Relaxed crystal structures

CrOBr (Pmmn), relaxed in r2SCAN+U+rVV10:
{"group": "Pmmn", "origin": 2, "cell": {"a": 3.29, "b": 3.858, "c": 8.224}, "sites": [["Cr", "2a", 0.25, 0.25, 0.1003], ["O", "2b", 0.25, 0.75, 0.0486], ["Br", "2b", 0.25, 0.75, 0.6755]]}

CoHF3 (P21/c), relaxed in r2SCAN+rVV10:
{"group": "P2_1/c", "cell": {"a": 5.451, "b": 5.181, "c": 7.253, "beta": 88.75}, "sites": [["Co", "4e", 0.105, 0.2418, 0.4095], ["H", "4e", 0.4152, 0.7263, 0.1017], ["F", "4e", 0.0665, 0.0822, 0.1601], ["F", "4e", 0.2295, 0.5844, 0.0322], ["F", "4e", 0.4555, 0.1597, 0.8446]]}

Gd2Te5 (Cmcm), relaxed in r2SCAN+rVV10:
{"group": "Cmcm", "cell": {"a": 4.377, "b": 43.751, "c": 4.364}, "sites": [["Gd", "4c", 0, 0.0988, 0.25], ["Gd", "4c", 0, 0.3074, 0.25], ["Te", "4c", 0, 0.1733, 0.25], ["Te", "4c", 0, 0.3796, 0.25], ["Te", "4c", 0, 0.5425, 0.25], ["Te", "4c", 0, 0.7502, 0.25], ["Te", "4c", 0, 0.9576, 0.25]]}

MnAlCl6 (C2), relaxed in r2SCAN+rVV10:
{"group": "C2", "cell": {"a": 5.895, "b": 10.559, "c": 6.04, "beta": 106.23}, "sites": [["Mn", "2a", 0, 0, 0], ["Al", "2a", 0, 0.6734, 0], ["Cl", "4c", 0.2202, 0.8258, 0.2323], ["Cl", "4c", 0.2401, 0.6545, 0.763], ["Cl", "4c", 0.2511, 0.0111, 0.7764]]}

NiCl2 (R-3m), relaxed in r2SCAN+rVV10:
{"group": "R-3m", "cell": {"a": 3.449, "c": 17.139}, "sites": [["Ni", "3a", 0, 0, 0], ["Cl", "6c", 0, 0, 0.2564]]}

MnAlCl6 (P1), relaxed in r2SCAN+rVV10:
{"group": "P1", "cell": {"a": 5.934, "b": 5.927, "c": 6.092, "alpha": 100.38, "beta": 107.62, "gamma": 62.34}, "sites": [["Mn", "1a", 0, 0, 0], ["Al", "1a", 0.3421, 0.3418, 0.0015], ["Cl", "1a", 0.3986, 0.6554, 0.244], ["Cl", "1a", 0.5734, 0.3186, 0.7603], ["Cl", "1a", 0.9538, 0.6575, 0.778], ["Cl", "1a", 0.1008, 0.3099, 0.2296], ["Cl", "1a", 0.2317, 0.0252, 0.7707], ["Cl", "1a", 0.732, 0.0268, 0.2211]]}

CoHF3 (P21/c), relaxed in r2SCAN+rVV10:
{"group": "P2_1/c", "cell": {"a": 6.522, "b": 4.033, "c": 8.026, "beta": 109.35}, "sites": [["Co", "4e", 0.1916, 0.2576, 0.2974], ["F", "4e", 0.8599, 0.2559, 0.2205], ["F", "4e", 0.2188, 0.318, 0.5545], ["F", "4e", 0.5227, 0.2536, 0.3798], ["H", "4e", 0.3694, 0.5571, 0.5953]]}
